Relaxed point defects in Rb4MgCl6 (R-3c)

Each is one defect in a periodic cell, named by the atoms that it adds and removes. Nearby atoms may have rearranged, and its site needn't be the most stable one. Unless it was free, the lattice is the bulk crystal's, which may come from another functional.

One Cl vacancy (Cl35Mg6Rb24, net moment 1 μB), relaxed in r2SCAN+rVV10:
65
Lattice="-6.1011 -10.5674 0 -6.1011 10.5674 0 0 -21.1348 -15.4519" pbc="T T T"
Mg -6.106 -10.56 -15.437
Cl -7.359 -26.299 -14.363
Cl -4.036 -24.912 -14.347
Cl -6.91 -22.735 -14.347
Rb -3.852 -21.509 -14.163
Rb -10.6 -17.605 -14.172
Rb -6.106 -17.623 -14.164
Rb -3.862 -13.699 -14.152
Cl -10.155 -20.862 -13.961
Cl -1.271 -19.455 -13.994
Cl -6.912 -12.456 -13.949
Mg -6.102 -24.654 -12.884
Cl -4.846 -19.281 -11.768
Cl -8.164 -17.876 -11.762
Cl -5.295 -15.707 -11.769
Rb -7.709 -21.139 -11.59
Rb -2.281 -17.203 -11.644
Rb -8.35 -14.47 -11.587
Rb -6.145 -10.473 -11.539
Cl -4.849 -23.007 -11.411
Cl -11.403 -16.012 -11.419
Cl -2.063 -13.833 -11.415
Mg -6.094 -17.627 -10.301
Cl -7.366 -12.241 -9.206
Cl -4.026 -10.837 -9.207
Rb -4.496 -14.097 -9.018
Rb -9.972 -10.233 -9.006
Rb -3.845 -7.432 -9.001
Rb -6.107 -3.531 -9.016
Cl -6.902 -19.535 -8.829
Cl -4 -17.386 -8.847
Cl -7.336 -15.969 -8.829
Mg -6.097 -10.581 -7.716
Cl -4.837 -5.182 -6.621
Cl -8.165 -3.797 -6.618
Cl -5.297 -1.615 -6.619
Rb -7.673 -7.065 -6.459
Rb -6.076 -17.619 -6.437
Rb -8.347 -13.72 -6.437
Rb -2.249 -10.947 -6.44
Cl -5.293 -12.489 -6.258
Cl -8.176 -10.305 -6.251
Cl -4.831 -8.908 -6.241
Mg -6.1 -3.529 -5.151
Cl -10.13 -7.305 -4.04
Cl -0.799 -5.13 -4.042
Cl -7.349 1.866 -4.042
Rb -6.104 -10.573 -3.857
Rb -3.843 -6.67 -3.859
Rb -9.947 -3.902 -3.857
Rb -4.502 -0.004 -3.858
Cl -6.902 -5.444 -3.688
Cl -4.034 -3.265 -3.685
Cl -7.359 -1.868 -3.688
Mg -6.097 3.522 -2.574
Cl -5.293 -8.653 -1.464
Cl -10.95 -1.654 -1.451
Cl -2.063 -0.262 -1.46
Rb -8.348 -7.417 -1.298
Rb -6.096 -3.513 -1.294
Rb -1.593 -3.519 -1.275
Rb -8.357 0.378 -1.281
Cl -5.294 1.605 -1.107
Cl -8.162 3.783 -1.107
Cl -4.844 5.178 -1.101
